Relaxed surfaces of Ni2Si (P63/mmc)

Miller indices refer to the conventional cell with roughly a = 3.9 Å, c = 4.9 Å. A slab's termination, or an adsorbate's site, needn't be the most stable one. Unless it was free, the lattice is the bulk crystal's, which may come from another functional.

A (11-20) slab with O added as an adsorbate (Ni40OSi20), relaxed in r2SCAN with the first 36 atoms held:
61
Lattice="4.9262 6.7025 0 -4.9262 6.7025 0 0 0 21.7194" pbc="T T F"
Ni -1.232 2.408 5.631
Ni 1.232 4.295 5.631
Ni -1.232 9.11 5.631
Ni 1.232 10.997 5.631
Si 1.232 2.025 5.669
Si -1.232 4.677 5.669
Si 1.232 8.728 5.669
Si -1.232 11.38 5.669
Ni 0 0 5.89
Ni -2.463 6.703 5.89
Ni 0 6.703 5.89
Ni 2.463 6.703 5.89
Si -3.695 5.513 7.564
Si 1.232 5.513 7.564
Si -1.232 7.892 7.564
Si 3.695 7.892 7.564
Ni -2.463 3.351 7.691
Ni 0 3.351 7.691
Ni 2.463 3.351 7.691
Ni -1.232 5.6 7.748
Ni 3.695 5.6 7.748
Ni -3.695 7.805 7.748
Ni 1.232 7.805 7.748
Ni 0 10.054 7.691
Ni 0 0 9.61
Ni -1.232 2.234 9.61
Si 1.232 2.234 9.61
Si -1.232 4.468 9.61
Ni 1.232 4.468 9.61
Ni -2.463 6.703 9.61
Ni 0 6.703 9.61
Ni 2.463 6.703 9.61
Ni -1.232 8.937 9.61
Si 1.232 8.937 9.61
Si -1.232 11.171 9.61
Ni 1.232 11.171 9.61
Ni 0.002 3.349 11.507
Ni -2.463 3.354 11.502
Ni 2.461 3.374 11.457
Ni -1.217 5.579 11.499
Ni 3.751 5.586 11.502
Ni -3.717 7.809 11.505
Ni 1.221 7.813 11.452
Si -3.685 5.506 11.637
Si 1.206 5.524 11.646
Si -1.228 7.86 11.591
Si 3.698 7.902 11.69
Ni 0.002 10.04 11.665
Ni -2.449 6.703 13.316
Ni 2.447 6.672 13.27
Ni -0.002 6.822 13.333
Ni -4.897 6.702 13.369
Si 1.336 8.77 13.5
Ni -1.53 9.018 13.499
Si 1.111 1.995 13.613
Ni -1.217 2.543 13.6
Ni 1.214 4.259 13.573
Ni 1.522 11.018 13.642
Si -1.36 11.291 13.57
Si -1.109 4.793 13.654
O -0.075 11.767 14.506

A (11-20) slab with O added as an adsorbate (Ni40OSi20), relaxed in r2SCAN with the first 36 atoms held:
61
Lattice="4.9262 6.7025 0 -4.9262 6.7025 0 0 0 21.7194" pbc="T T F"
Ni -1.232 2.408 5.631
Ni 1.232 4.295 5.631
Ni -1.232 9.11 5.631
Ni 1.232 10.997 5.631
Si 1.232 2.025 5.669
Si -1.232 4.677 5.669
Si 1.232 8.728 5.669
Si -1.232 11.38 5.669
Ni 0 0 5.89
Ni -2.463 6.703 5.89
Ni 0 6.703 5.89
Ni 2.463 6.703 5.89
Si -3.695 5.513 7.564
Si 1.232 5.513 7.564
Si -1.232 7.892 7.564
Si 3.695 7.892 7.564
Ni -2.463 3.351 7.691
Ni 0 3.351 7.691
Ni 2.463 3.351 7.691
Ni -1.232 5.6 7.748
Ni 3.695 5.6 7.748
Ni -3.695 7.805 7.748
Ni 1.232 7.805 7.748
Ni 0 10.054 7.691
Ni 0 0 9.61
Ni -1.232 2.234 9.61
Si 1.232 2.234 9.61
Si -1.232 4.468 9.61
Ni 1.232 4.468 9.61
Ni -2.463 6.703 9.61
Ni 0 6.703 9.61
Ni 2.463 6.703 9.61
Ni -1.232 8.937 9.61
Si 1.232 8.937 9.61
Si -1.232 11.171 9.61
Ni 1.232 11.171 9.61
Ni -2.469 3.37 11.448
Ni 0.005 10.085 11.445
Ni -0.011 3.357 11.526
Ni -1.26 5.597 11.5
Ni 3.744 5.599 11.49
Ni -3.698 7.791 11.488
Ni 1.227 7.869 11.535
Si 1.245 5.574 11.575
Si -1.239 7.875 11.637
Si 3.695 7.868 11.636
Si -3.681 5.47 11.666
Ni -2.449 10.014 11.669
Ni 0.017 6.648 13.327
Ni 2.484 6.631 13.316
Si 0.994 2.256 13.431
Ni -2.447 6.656 13.351
Ni 0.024 13.303 13.377
Ni -1.412 2.44 13.515
Ni -0.858 9.065 13.53
Si -1.211 11.29 13.53
Ni 1.187 4.447 13.559
Si -1.273 4.675 13.586
Ni 1.258 10.815 13.582
Si 1.305 8.543 13.781
O -3.631 7.681 14.453

A (11-20) slab with CO2H added as an adsorbate (CHNi40O2Si20), relaxed in r2SCAN with the first 36 atoms held:
64
Lattice="4.9262 6.7025 0 -4.9262 6.7025 0 0 0 21.7194" pbc="T T F"
Ni -1.232 2.408 5.631
Ni 1.232 4.295 5.631
Ni -1.232 9.11 5.631
Ni 1.232 10.997 5.631
Si 1.232 2.025 5.669
Si -1.232 4.677 5.669
Si 1.232 8.728 5.669
Si -1.232 11.38 5.669
Ni 0 0 5.89
Ni -2.463 6.703 5.89
Ni 0 6.703 5.89
Ni 2.463 6.703 5.89
Si -3.695 5.513 7.564
Si 1.232 5.513 7.564
Si -1.232 7.892 7.564
Si 3.695 7.892 7.564
Ni -2.463 3.351 7.691
Ni 0 3.351 7.691
Ni 2.463 3.351 7.691
Ni -1.232 5.6 7.748
Ni 3.695 5.6 7.748
Ni -3.695 7.805 7.748
Ni 1.232 7.805 7.748
Ni 0 10.054 7.691
Ni 0 0 9.61
Ni -1.232 2.234 9.61
Si 1.232 2.234 9.61
Si -1.232 4.468 9.61
Ni 1.232 4.468 9.61
Ni -2.463 6.703 9.61
Ni 0 6.703 9.61
Ni 2.463 6.703 9.61
Ni -1.232 8.937 9.61
Si 1.232 8.937 9.61
Si -1.232 11.171 9.61
Ni 1.232 11.171 9.61
Ni 2.471 3.384 11.42
Ni 1.182 7.792 11.441
Ni -0.004 3.37 11.481
Ni -1.301 5.567 11.521
Ni 3.749 5.564 11.513
Ni -3.667 7.851 11.515
Ni 2.46 10.007 11.458
Si -1.265 7.858 11.595
Si 3.626 7.882 11.647
Si -3.74 5.525 11.668
Si 1.14 5.501 11.668
Ni 0.01 10.061 11.799
Ni 2.401 6.611 13.267
Ni 4.847 6.791 13.271
Ni -0.046 6.899 13.334
Ni -2.487 6.674 13.371
Si 1.412 8.761 13.472
Ni -1.593 9.024 13.494
Ni -1.127 2.498 13.557
Ni 1.284 4.14 13.569
Ni -3.142 4.279 13.589
Si -0.917 4.784 13.63
Si -1.389 11.292 13.596
Si 1.137 1.907 13.743
C 0.835 11.447 15.097
O -0.458 11.485 15.109
H -2.642 4.939 16.242
O -3.606 4.97 16.304

A (11-20) slab with CO2H added as an adsorbate (CHNi40O2Si20), relaxed in r2SCAN with the first 36 atoms held:
64
Lattice="4.9262 6.7025 0 -4.9262 6.7025 0 0 0 21.7194" pbc="T T F"
Ni -1.232 2.408 5.631
Ni 1.232 4.295 5.631
Ni -1.232 9.11 5.631
Ni 1.232 10.997 5.631
Si 1.232 2.025 5.669
Si -1.232 4.677 5.669
Si 1.232 8.728 5.669
Si -1.232 11.38 5.669
Ni 0 0 5.89
Ni -2.463 6.703 5.89
Ni 0 6.703 5.89
Ni 2.463 6.703 5.89
Si -3.695 5.513 7.564
Si 1.232 5.513 7.564
Si -1.232 7.892 7.564
Si 3.695 7.892 7.564
Ni -2.463 3.351 7.691
Ni 0 3.351 7.691
Ni 2.463 3.351 7.691
Ni -1.232 5.6 7.748
Ni 3.695 5.6 7.748
Ni -3.695 7.805 7.748
Ni 1.232 7.805 7.748
Ni 0 10.054 7.691
Ni 0 0 9.61
Ni -1.232 2.234 9.61
Si 1.232 2.234 9.61
Si -1.232 4.468 9.61
Ni 1.232 4.468 9.61
Ni -2.463 6.703 9.61
Ni 0 6.703 9.61
Ni 2.463 6.703 9.61
Ni -1.232 8.937 9.61
Si 1.232 8.937 9.61
Si -1.232 11.171 9.61
Ni 1.232 11.171 9.61
Ni 2.461 3.361 11.48
Ni -1.231 5.612 11.462
Ni 3.786 5.653 11.502
Ni -3.786 7.75 11.457
Ni 1.199 7.809 11.47
Ni -0.004 10.066 11.502
Si 1.22 5.523 11.626
Ni 2.459 10.045 11.562
Ni -0.015 3.33 11.656
Si -3.687 5.487 11.681
Si -1.277 7.912 11.691
Si 3.648 7.94 11.68
Ni -2.5 6.667 13.314
Ni -0.019 6.673 13.329
Ni 2.42 6.692 13.295
Si 1.459 2.117 13.391
Ni -0.044 0.203 13.512
Si -1.25 4.662 13.535
Si 1.094 8.721 13.54
Ni 1.34 4.363 13.574
Ni -1.181 9.232 13.607
Ni 1.16 10.983 13.614
Si -1.199 11.474 13.593
Ni -1.554 2.429 13.731
C -0.373 0.746 15.271
O -1.045 1.764 15.516
H -4.317 6.036 15.991
O -4.837 6.784 16.325

A (11-20) slab with CO2H added as an adsorbate (CHNi40O2Si20), relaxed in r2SCAN with the first 36 atoms held:
64
Lattice="4.9262 6.7025 0 -4.9262 6.7025 0 0 0 21.7194" pbc="T T F"
Ni -1.232 2.408 5.631
Ni 1.232 4.295 5.631
Ni -1.232 9.11 5.631
Ni 1.232 10.997 5.631
Si 1.232 2.025 5.669
Si -1.232 4.677 5.669
Si 1.232 8.728 5.669
Si -1.232 11.38 5.669
Ni 0 0 5.89
Ni -2.463 6.703 5.89
Ni 0 6.703 5.89
Ni 2.463 6.703 5.89
Si -3.695 5.513 7.564
Si 1.232 5.513 7.564
Si -1.232 7.892 7.564
Si 3.695 7.892 7.564
Ni -2.463 3.351 7.691
Ni 0 3.351 7.691
Ni 2.463 3.351 7.691
Ni -1.232 5.6 7.748
Ni 3.695 5.6 7.748
Ni -3.695 7.805 7.748
Ni 1.232 7.805 7.748
Ni 0 10.054 7.691
Ni 0 0 9.61
Ni -1.232 2.234 9.61
Si 1.232 2.234 9.61
Si -1.232 4.468 9.61
Ni 1.232 4.468 9.61
Ni -2.463 6.703 9.61
Ni 0 6.703 9.61
Ni 2.463 6.703 9.61
Ni -1.232 8.937 9.61
Si 1.232 8.937 9.61
Si -1.232 11.171 9.61
Ni 1.232 11.171 9.61
Ni 3.675 5.628 11.449
Ni 2.441 10.009 11.439
Ni 0.005 3.321 11.503
Ni -3.695 7.797 11.45
Ni 1.226 7.795 11.47
Ni -0.007 10.071 11.524
Ni 2.445 3.382 11.632
Si -3.713 5.524 11.638
Ni -1.251 5.495 11.586
Si -1.251 7.832 11.595
Si 1.203 5.492 11.68
Si 3.684 7.914 11.686
Ni 2.454 6.662 13.304
Ni 4.915 6.716 13.314
Ni -2.493 6.775 13.335
Ni -0.034 6.761 13.311
Si -1.07 11.321 13.449
Si 1.146 2.085 13.474
Ni -1.163 9.045 13.535
Ni 1.379 10.988 13.536
Ni -1.33 2.597 13.557
Si 1.271 8.716 13.564
Ni 0.899 4.337 13.679
Si -1.358 4.902 14.062
O 1.109 4.542 15.63
O -1.092 4.933 15.84
C 0.098 4.771 16.306
H 0.183 4.846 17.394

A (11-20) slab with CO2H added as an adsorbate (CHNi40O2Si20), relaxed in r2SCAN with the first 36 atoms held:
64
Lattice="4.9262 6.7025 0 -4.9262 6.7025 0 0 0 21.7194" pbc="T T F"
Ni -1.232 2.408 5.631
Ni 1.232 4.295 5.631
Ni -1.232 9.11 5.631
Ni 1.232 10.997 5.631
Si 1.232 2.025 5.669
Si -1.232 4.677 5.669
Si 1.232 8.728 5.669
Si -1.232 11.38 5.669
Ni 0 0 5.89
Ni -2.463 6.703 5.89
Ni 0 6.703 5.89
Ni 2.463 6.703 5.89
Si -3.695 5.513 7.564
Si 1.232 5.513 7.564
Si -1.232 7.892 7.564
Si 3.695 7.892 7.564
Ni -2.463 3.351 7.691
Ni 0 3.351 7.691
Ni 2.463 3.351 7.691
Ni -1.232 5.6 7.748
Ni 3.695 5.6 7.748
Ni -3.695 7.805 7.748
Ni 1.232 7.805 7.748
Ni 0 10.054 7.691
Ni 0 0 9.61
Ni -1.232 2.234 9.61
Si 1.232 2.234 9.61
Si -1.232 4.468 9.61
Ni 1.232 4.468 9.61
Ni -2.463 6.703 9.61
Ni 0 6.703 9.61
Ni 2.463 6.703 9.61
Ni -1.232 8.937 9.61
Si 1.232 8.937 9.61
Si -1.232 11.171 9.61
Ni 1.232 11.171 9.61
Ni 2.466 3.365 11.524
Ni -1.228 5.607 11.461
Ni 3.795 5.674 11.485
Ni -3.802 7.747 11.467
Ni 1.221 7.813 11.464
Ni 0 10.069 11.506
Ni -0.009 3.341 11.581
Si 1.238 5.532 11.616
Si -1.253 7.895 11.637
Ni 2.471 10.041 11.592
Si -3.668 5.493 11.693
Si 3.67 7.952 11.731
Ni -2.462 6.745 13.307
Ni -0.008 6.706 13.329
Ni 2.431 6.678 13.293
Si 1.347 2.133 13.405
Ni -0.009 0.066 13.509
Si -1.271 4.718 13.543
Si 1.205 8.729 13.527
Si -1.28 11.353 13.479
Ni 1.218 4.377 13.567
Ni -1.166 9.112 13.578
Ni 1.162 10.984 13.606
Ni -1.3 2.469 13.759
O 4.835 6.805 15.455
O -1.182 2.07 15.644
C -0.618 1.043 16.098
H -0.576 0.96 17.193

A (11-20) slab with C added as an adsorbate (CNi40Si20), relaxed in r2SCAN with the first 36 atoms held:
61
Lattice="4.9262 6.7025 0 -4.9262 6.7025 0 0 0 21.7194" pbc="T T F"
Ni -1.232 2.408 5.631
Ni 1.232 4.295 5.631
Ni -1.232 9.11 5.631
Ni 1.232 10.997 5.631
Si 1.232 2.025 5.669
Si -1.232 4.677 5.669
Si 1.232 8.728 5.669
Si -1.232 11.38 5.669
Ni 0 0 5.89
Ni -2.463 6.703 5.89
Ni 0 6.703 5.89
Ni 2.463 6.703 5.89
Si -3.695 5.513 7.564
Si 1.232 5.513 7.564
Si -1.232 7.892 7.564
Si 3.695 7.892 7.564
Ni -2.463 3.351 7.691
Ni 0 3.351 7.691
Ni 2.463 3.351 7.691
Ni -1.232 5.6 7.748
Ni 3.695 5.6 7.748
Ni -3.695 7.805 7.748
Ni 1.232 7.805 7.748
Ni 0 10.054 7.691
Ni 0 0 9.61
Ni -1.232 2.234 9.61
Si 1.232 2.234 9.61
Si -1.232 4.468 9.61
Ni 1.232 4.468 9.61
Ni -2.463 6.703 9.61
Ni 0 6.703 9.61
Ni 2.463 6.703 9.61
Ni -1.232 8.937 9.61
Si 1.232 8.937 9.61
Si -1.232 11.171 9.61
Ni 1.232 11.171 9.61
Ni -2.469 3.397 11.466
Ni -1.227 5.608 11.487
Ni 3.683 5.55 11.504
Ni -3.7 7.797 11.487
Ni 1.243 7.855 11.504
Ni -2.457 10.008 11.466
Ni 0 10.054 11.501
Ni 0 3.351 11.65
Si 1.209 5.576 11.582
Si 3.718 7.829 11.582
Si -3.711 5.495 11.676
Si -1.215 7.911 11.676
Ni 0.006 0.041 13.316
Ni -2.463 6.703 13.332
Ni -0.006 6.661 13.316
Ni 2.463 6.703 13.317
Ni -1.549 2.266 13.515
Ni 1.549 4.436 13.515
Si 1.367 2.073 13.563
Si -1.367 4.629 13.563
Ni -1.208 9.213 13.603
Ni 1.208 10.894 13.603
Si 1.083 8.636 13.666
Si -1.083 11.472 13.666
C 0 3.351 13.793

A (11-20) slab with C added as an adsorbate (CNi40Si20), relaxed in r2SCAN with the first 36 atoms held:
61
Lattice="4.9262 6.7025 0 -4.9262 6.7025 0 0 0 21.7194" pbc="T T F"
Ni -1.232 2.408 5.631
Ni 1.232 4.295 5.631
Ni -1.232 9.11 5.631
Ni 1.232 10.997 5.631
Si 1.232 2.025 5.669
Si -1.232 4.677 5.669
Si 1.232 8.728 5.669
Si -1.232 11.38 5.669
Ni 0 0 5.89
Ni -2.463 6.703 5.89
Ni 0 6.703 5.89
Ni 2.463 6.703 5.89
Si -3.695 5.513 7.564
Si 1.232 5.513 7.564
Si -1.232 7.892 7.564
Si 3.695 7.892 7.564
Ni -2.463 3.351 7.691
Ni 0 3.351 7.691
Ni 2.463 3.351 7.691
Ni -1.232 5.6 7.748
Ni 3.695 5.6 7.748
Ni -3.695 7.805 7.748
Ni 1.232 7.805 7.748
Ni 0 10.054 7.691
Ni 0 0 9.61
Ni -1.232 2.234 9.61
Si 1.232 2.234 9.61
Si -1.232 4.468 9.61
Ni 1.232 4.468 9.61
Ni -2.463 6.703 9.61
Ni 0 6.703 9.61
Ni 2.463 6.703 9.61
Ni -1.232 8.937 9.61
Si 1.232 8.937 9.61
Si -1.232 11.171 9.61
Ni 1.232 11.171 9.61
Ni -2.467 3.365 11.415
Ni -1.331 5.62 11.498
Ni 3.762 5.633 11.503
Ni -3.714 7.75 11.482
Ni 1.149 7.851 11.509
Ni -2.461 10.031 11.486
Ni -0.004 3.352 11.62
Si -3.729 5.466 11.629
Si 1.171 5.548 11.622
Si 3.57 7.909 11.604
Ni 0.007 10.11 11.585
Si -1.31 7.91 11.706
Ni -0.108 6.696 13.322
Ni 2.419 6.668 13.306
Ni -0.119 0.42 13.475
Si 1.38 2.149 13.46
Ni -1.532 2.395 13.541
Si -1.058 4.597 13.533
Ni -2.675 6.505 13.488
Ni 1.403 4.373 13.569
Ni -1.193 9.187 13.62
Si -1.092 11.456 13.59
Si 1.155 8.551 13.74
Ni 1.516 10.781 13.672
C 0.671 12.319 14.015

A (11-20) slab with CH3 added as an adsorbate (CH3Ni40Si20), relaxed in r2SCAN with the first 36 atoms held:
64
Lattice="4.9262 6.7025 0 -4.9262 6.7025 0 0 0 21.7194" pbc="T T F"
Ni -1.232 2.408 5.631
Ni 1.232 4.295 5.631
Ni -1.232 9.11 5.631
Ni 1.232 10.997 5.631
Si 1.232 2.025 5.669
Si -1.232 4.677 5.669
Si 1.232 8.728 5.669
Si -1.232 11.38 5.669
Ni 0 0 5.89
Ni -2.463 6.703 5.89
Ni 0 6.703 5.89
Ni 2.463 6.703 5.89
Si -3.695 5.513 7.564
Si 1.232 5.513 7.564
Si -1.232 7.892 7.564
Si 3.695 7.892 7.564
Ni -2.463 3.351 7.691
Ni 0 3.351 7.691
Ni 2.463 3.351 7.691
Ni -1.232 5.6 7.748
Ni 3.695 5.6 7.748
Ni -3.695 7.805 7.748
Ni 1.232 7.805 7.748
Ni 0 10.054 7.691
Ni 0 0 9.61
Ni -1.232 2.234 9.61
Si 1.232 2.234 9.61
Si -1.232 4.468 9.61
Ni 1.232 4.468 9.61
Ni -2.463 6.703 9.61
Ni 0 6.703 9.61
Ni 2.463 6.703 9.61
Ni -1.232 8.937 9.61
Si 1.232 8.937 9.61
Si -1.232 11.171 9.61
Ni 1.232 11.171 9.61
Ni 0.002 3.354 11.52
Ni 2.465 3.36 11.517
Ni -1.273 5.634 11.467
Ni 3.745 5.637 11.464
Ni -3.694 7.772 11.484
Ni 1.232 7.805 11.458
Ni -2.463 3.364 11.572
Si -3.691 5.497 11.638
Ni 0.005 10.068 11.59
Si 1.236 5.515 11.655
Si -1.238 7.901 11.674
Si 3.709 7.903 11.679
Ni 0.003 6.72 13.32
Ni 2.465 6.722 13.316
Ni -2.476 6.639 13.432
Ni 0.02 13.311 13.436
Si 1.219 2.05 13.495
Si -1.133 4.642 13.478
Si 1.229 8.759 13.518
Si -1.337 11.334 13.465
Ni -1.195 2.396 13.606
Ni 1.228 4.288 13.599
Ni -1.286 9.088 13.603
Ni 1.282 11.059 13.658
C -3.685 5.902 15.11
H -4.579 6.413 15.5
H -2.808 6.43 15.514
H 1.245 11.6 15.584

A (11-20) slab with CH3 added as an adsorbate (CH3Ni40Si20), relaxed in r2SCAN with the first 36 atoms held:
64
Lattice="4.9262 6.7025 0 -4.9262 6.7025 0 0 0 21.7194" pbc="T T F"
Ni -1.232 2.408 5.631
Ni 1.232 4.295 5.631
Ni -1.232 9.11 5.631
Ni 1.232 10.997 5.631
Si 1.232 2.025 5.669
Si -1.232 4.677 5.669
Si 1.232 8.728 5.669
Si -1.232 11.38 5.669
Ni 0 0 5.89
Ni -2.463 6.703 5.89
Ni 0 6.703 5.89
Ni 2.463 6.703 5.89
Si -3.695 5.513 7.564
Si 1.232 5.513 7.564
Si -1.232 7.892 7.564
Si 3.695 7.892 7.564
Ni -2.463 3.351 7.691
Ni 0 3.351 7.691
Ni 2.463 3.351 7.691
Ni -1.232 5.6 7.748
Ni 3.695 5.6 7.748
Ni -3.695 7.805 7.748
Ni 1.232 7.805 7.748
Ni 0 10.054 7.691
Ni 0 0 9.61
Ni -1.232 2.234 9.61
Si 1.232 2.234 9.61
Si -1.232 4.468 9.61
Ni 1.232 4.468 9.61
Ni -2.463 6.703 9.61
Ni 0 6.703 9.61
Ni 2.463 6.703 9.61
Ni -1.232 8.937 9.61
Si 1.232 8.937 9.61
Si -1.232 11.171 9.61
Ni 1.232 11.171 9.61
Ni -2.473 10.01 11.443
Ni 0.012 10.01 11.444
Ni -1.231 5.636 11.452
Ni -3.7 7.827 11.465
Ni 1.237 7.826 11.466
Ni -2.463 3.387 11.56
Ni 0.003 3.389 11.566
Ni 3.696 5.468 11.643
Si -3.701 5.556 11.612
Si 1.241 5.555 11.612
Si 3.696 7.826 11.598
Si -1.228 7.928 11.711
Ni 0.005 0.106 13.341
Ni -2.478 6.692 13.307
Ni 0.016 6.676 13.307
Ni 2.46 6.81 13.341
Si 1.303 2.114 13.508
Ni -1.234 2.368 13.533
Ni 1.496 4.388 13.511
Si -1.254 4.648 13.478
Si 1.15 8.808 13.51
Ni 0.988 11.087 13.512
Ni -1.232 9.411 13.554
Si -1.226 11.707 14.238
C -1.227 11.676 16.145
H 2.78 5.427 16.519
H -1.163 10.651 16.514
H -0.374 12.242 16.52

A (11-20) slab with N added as an adsorbate (NNi16Si8), relaxed in RPBE with the first 12 atoms held:
25
Lattice="5.0311 0 0 0 6.8246 0 0 0 19.8903" pbc="T T F"
Ni 1.258 1.024 5.683
Si 3.773 1.314 5.652
Si 1.258 5.511 5.652
Ni 3.773 5.8 5.683
Ni 0 3.412 5.874
Ni 2.516 3.412 5.874
Ni 0 0 7.71
Ni 2.516 0 7.71
Si 1.258 2.275 7.71
Ni 3.773 2.275 7.71
Ni 1.258 4.55 7.71
Si 3.773 4.55 7.71
Ni 1.22 1.148 9.626
Ni 2.514 3.406 9.604
Ni 3.798 5.675 9.629
Si 3.771 1.183 9.74
Ni 0 3.417 9.711
Si 1.256 5.643 9.739
Ni 0.001 0.001 11.49
Ni 2.517 0.006 11.487
Si 1.144 2.092 11.744
Si 3.903 4.738 11.749
Ni 3.442 2.313 11.757
Ni 1.603 4.52 11.754
N 0.008 3.414 12.246

A (11-20) slab with N added as an adsorbate (NNi16Si8), relaxed in RPBE with the first 12 atoms held:
25
Lattice="5.0311 0 0 0 6.8246 0 0 0 19.8903" pbc="T T F"
Ni 1.258 1.024 5.683
Si 3.773 1.314 5.652
Si 1.258 5.511 5.652
Ni 3.773 5.8 5.683
Ni 0 3.412 5.874
Ni 2.516 3.412 5.874
Ni 0 0 7.71
Ni 2.516 0 7.71
Si 1.258 2.275 7.71
Ni 3.773 2.275 7.71
Ni 1.258 4.55 7.71
Si 3.773 4.55 7.71
Ni 1.258 1.126 9.645
Ni 3.773 5.715 9.625
Si 3.773 1.189 9.739
Ni 0.007 3.416 9.684
Ni 2.509 3.416 9.684
Si 1.258 5.619 9.724
Ni 2.516 6.758 11.558
Ni 5.03 6.758 11.558
Si 1.258 2.25 11.7
Ni 3.773 2.423 11.692
Si 3.773 4.702 11.671
Ni 1.258 4.461 11.776
N 1.258 0.775 12.65

A (11-20) slab with N added as an adsorbate (NNi16Si8), relaxed in RPBE with the first 12 atoms held:
25
Lattice="5.0311 0 0 0 6.8246 0 0 0 19.8903" pbc="T T F"
Ni 1.258 1.024 5.683
Si 3.773 1.314 5.652
Si 1.258 5.511 5.652
Ni 3.773 5.8 5.683
Ni 0 3.412 5.874
Ni 2.516 3.412 5.874
Ni 0 0 7.71
Ni 2.516 0 7.71
Si 1.258 2.275 7.71
Ni 3.773 2.275 7.71
Ni 1.258 4.55 7.71
Si 3.773 4.55 7.71
Ni 0.001 3.466 9.554
Ni 3.648 5.679 9.636
Ni 1.198 1.167 9.677
Si 1.16 5.653 9.703
Si 3.697 1.165 9.753
Ni 2.517 3.362 9.75
Ni 4.905 6.752 11.508
Ni 2.37 6.658 11.58
Ni 4.15 2.41 11.673
Ni 1.017 4.422 11.704
Si 3.624 4.642 11.699
Si 1.764 2.317 11.766
N 1.059 0.898 12.512

A (11-20) slab with N added as an adsorbate (NNi40Si20), relaxed in r2SCAN with the first 36 atoms held:
61
Lattice="4.9262 6.7025 0 -4.9262 6.7025 0 0 0 21.7194" pbc="T T F"
Ni -1.232 2.408 5.631
Ni 1.232 4.295 5.631
Ni -1.232 9.11 5.631
Ni 1.232 10.997 5.631
Si 1.232 2.025 5.669
Si -1.232 4.677 5.669
Si 1.232 8.728 5.669
Si -1.232 11.38 5.669
Ni 0 0 5.89
Ni -2.463 6.703 5.89
Ni 0 6.703 5.89
Ni 2.463 6.703 5.89
Si -3.695 5.513 7.564
Si 1.232 5.513 7.564
Si -1.232 7.892 7.564
Si 3.695 7.892 7.564
Ni -2.463 3.351 7.691
Ni 0 3.351 7.691
Ni 2.463 3.351 7.691
Ni -1.232 5.6 7.748
Ni 3.695 5.6 7.748
Ni -3.695 7.805 7.748
Ni 1.232 7.805 7.748
Ni 0 10.054 7.691
Ni 0 0 9.61
Ni -1.232 2.234 9.61
Si 1.232 2.234 9.61
Si -1.232 4.468 9.61
Ni 1.232 4.468 9.61
Ni -2.463 6.703 9.61
Ni 0 6.703 9.61
Ni 2.463 6.703 9.61
Ni -1.232 8.937 9.61
Si 1.232 8.937 9.61
Si -1.232 11.171 9.61
Ni 1.232 11.171 9.61
Ni -2.465 3.383 11.455
Ni -1.262 5.602 11.483
Ni 3.725 5.602 11.483
Ni -3.695 7.781 11.502
Ni 1.232 7.885 11.539
Ni 0.001 10.086 11.455
Ni -0.01 3.33 11.594
Si 1.232 5.595 11.559
Si -1.236 7.873 11.63
Si 3.699 7.873 11.63
Ni -2.453 10.032 11.594
Si -3.695 5.47 11.666
Ni -0.012 6.649 13.315
Ni 2.476 6.649 13.315
Si 1.232 2.339 13.435
Ni -2.465 6.64 13.397
Ni 0.002 13.342 13.397
Ni -1.495 2.373 13.535
Si -1.25 4.608 13.515
Ni -0.968 9.076 13.535
Si -1.213 11.31 13.515
Ni 1.232 4.509 13.55
Ni 1.232 10.8 13.578
Si 1.232 8.539 13.8
N -3.695 7.59 14.356

A (11-20) slab with N added as an adsorbate (NNi40Si20), relaxed in r2SCAN with the first 36 atoms held:
61
Lattice="4.9262 6.7025 0 -4.9262 6.7025 0 0 0 21.7194" pbc="T T F"
Ni -1.232 2.408 5.631
Ni 1.232 4.295 5.631
Ni -1.232 9.11 5.631
Ni 1.232 10.997 5.631
Si 1.232 2.025 5.669
Si -1.232 4.677 5.669
Si 1.232 8.728 5.669
Si -1.232 11.38 5.669
Ni 0 0 5.89
Ni -2.463 6.703 5.89
Ni 0 6.703 5.89
Ni 2.463 6.703 5.89
Si -3.695 5.513 7.564
Si 1.232 5.513 7.564
Si -1.232 7.892 7.564
Si 3.695 7.892 7.564
Ni -2.463 3.351 7.691
Ni 0 3.351 7.691
Ni 2.463 3.351 7.691
Ni -1.232 5.6 7.748
Ni 3.695 5.6 7.748
Ni -3.695 7.805 7.748
Ni 1.232 7.805 7.748
Ni 0 10.054 7.691
Ni 0 0 9.61
Ni -1.232 2.234 9.61
Si 1.232 2.234 9.61
Si -1.232 4.468 9.61
Ni 1.232 4.468 9.61
Ni -2.463 6.703 9.61
Ni 0 6.703 9.61
Ni 2.463 6.703 9.61
Ni -1.232 8.937 9.61
Si 1.232 8.937 9.61
Si -1.232 11.171 9.61
Ni 1.232 11.171 9.61
Ni -2.466 3.392 11.472
Ni -1.228 5.609 11.491
Ni 3.696 5.56 11.497
Ni -3.698 7.796 11.491
Ni 1.23 7.845 11.497
Ni -2.46 10.013 11.472
Ni 0 10.054 11.526
Ni 0 3.351 11.595
Si 1.219 5.566 11.586
Si 3.707 7.839 11.586
Si -3.711 5.494 11.675
Si -1.215 7.911 11.675
Ni 0.006 0.062 13.325
Ni -0.006 6.641 13.325
Ni -2.463 6.703 13.346
Ni 2.463 6.703 13.315
Si 1.3 2.113 13.53
Ni -1.593 2.239 13.539
Ni 1.593 4.464 13.539
Si -1.3 4.589 13.53
Si 1.059 8.646 13.644
Ni -1.262 9.199 13.607
Ni 1.262 10.908 13.607
Si -1.059 11.462 13.644
N 0 3.351 13.835
